Relaxed crystal structures

Ga4AsP3 (P-43m), relaxed in r2SCAN+rVV10:
{"group": "P-43m", "cell": {"a": 5.488}, "sites": [["Ga", "4e", 0.2542, 0.2542, 0.2542], ["As", "1a", 0, 0, 0], ["P", "3c", 0, 0.5, 0.5]]}

CsGaS2 (C2/c), relaxed in r2SCAN+rVV10:
{"group": "C2/c", "cell": {"a": 7.331, "b": 12.153, "c": 5.903, "beta": 113.46}, "sites": [["Cs", "4e", 0, 0.3557, 0.25], ["Ga", "4e", 0, 0.9967, 0.25], ["S", "8f", 0.1829, 0.1017, 0.0956]]}

KGaOS (Cmcm), relaxed in r2SCAN+rVV10:
{"group": "Cmcm", "cell": {"a": 3.678, "b": 13.591, "c": 6.01}, "sites": [["K", "4c", 0, 0.3759, 0.25], ["Ga", "4c", 0, 0.078, 0.25], ["S", "4c", 0, 0.6779, 0.25], ["O", "4a", 0, 0, 0]]}

LiGaSe2 (I-42d), relaxed in r2SCAN+rVV10:
{"group": "I-42d", "cell": {"a": 5.843, "c": 10.767}, "sites": [["Li", "4a", 0, 0, 0], ["Ga", "4b", 0, 0, 0.5], ["Se", "8d", 0.2672, 0.25, 0.125]]}

LiGaSe2 (P-4m2), relaxed in r2SCAN+rVV10:
{"group": "P-4m2", "cell": {"a": 3.888, "c": 5.997}, "sites": [["Ga", "1a", 0, 0, 0], ["Li", "1c", 0.5, 0.5, 0.5], ["Se", "2g", 0, 0.5, 0.2402]]}

KGaSe2 (I-4m2), relaxed in r2SCAN+rVV10:
{"group": "I-4m2", "cell": {"a": 3.855, "c": 13.855}, "sites": [["K", "2a", 0, 0, 0], ["Ga", "2c", 0, 0.5, 0.25], ["Se", "4e", 0, 0, 0.3565]]}

NaGaSe2 (I-4m2), relaxed in r2SCAN+rVV10:
{"group": "I-4m2", "cell": {"a": 3.765, "c": 13.205}, "sites": [["Na", "2a", 0, 0, 0], ["Ga", "2c", 0, 0.5, 0.25], ["Se", "4e", 0, 0, 0.3647]]}

AgGaSe2 (P-4m2), relaxed in r2SCAN+rVV10:
{"group": "P-4m2", "cell": {"a": 3.929, "c": 6.329}, "sites": [["Ga", "1a", 0, 0, 0], ["Ag", "1c", 0.5, 0.5, 0.5], ["Se", "2g", 0, 0.5, 0.2253]]}

GaO(OH) (R3m), relaxed in r2SCAN+rVV10:
{"group": "R3m", "cell": {"a": 2.977, "c": 13.595}, "sites": [["Ga", "3a", 0, 0, 0], ["O", "3a", 0, 0, 0.4132], ["O", "3a", 0, 0, 0.6], ["H", "3a", 0, 0, 0.4886]]}

NaGaOS (Cmc21), relaxed in r2SCAN+rVV10:
{"group": "Cmc2_1", "cell": {"a": 3.606, "b": 13.409, "c": 5.571}, "sites": [["Na", "4a", 0, 0.6592, 0.895], ["Ga", "4a", 0, 0.0644, 0.313], ["S", "4a", 0, 0.6629, 0.4041], ["O", "4a", 0, 0.0522, -0.0182]]}

NaGaOS (Cmcm), relaxed in r2SCAN+rVV10:
{"group": "Cmcm", "cell": {"a": 3.619, "b": 12.658, "c": 5.729}, "sites": [["Na", "4c", 0, 0.3872, 0.25], ["Ga", "4c", 0, 0.0896, 0.25], ["S", "4c", 0, 0.6955, 0.25], ["O", "4a", 0, 0, 0]]}

LiGaSe2 (Pna21), relaxed in r2SCAN+rVV10:
{"group": "Pna2_1", "cell": {"a": 6.841, "b": 8.227, "c": 6.555}, "sites": [["Li", "4a", 0.0873, 0.6217, 0], ["Ga", "4a", 0.0736, 0.126, 0.003], ["Se", "4a", 0.0669, 0.1194, 0.3711], ["Se", "4a", 0.0924, 0.6337, 0.3856]]}

LiGaSe2 (P3m1), relaxed in r2SCAN+rVV10:
{"group": "P3m1", "cell": {"a": 3.953, "c": 6.697}, "sites": [["Se", "1a", 0, 0, 0], ["Ga", "1b", "1/3", "2/3", 0.1645], ["Se", "1b", "1/3", "2/3", 0.504], ["Li", "1c", "2/3", "1/3", 0.6089]]}

LiGaSe2 (Pmc21), relaxed in r2SCAN+rVV10:
{"group": "Pmc2_1", "cell": {"a": 3.889, "b": 7.185, "c": 6.563}, "sites": [["Li", "2a", 0, 0.3339, 0], ["Ga", "2b", 0.5, 0.8469, -0.0015], ["Se", "2a", 0, 0.3268, 0.3843], ["Se", "2b", 0.5, 0.8437, 0.3658]]}
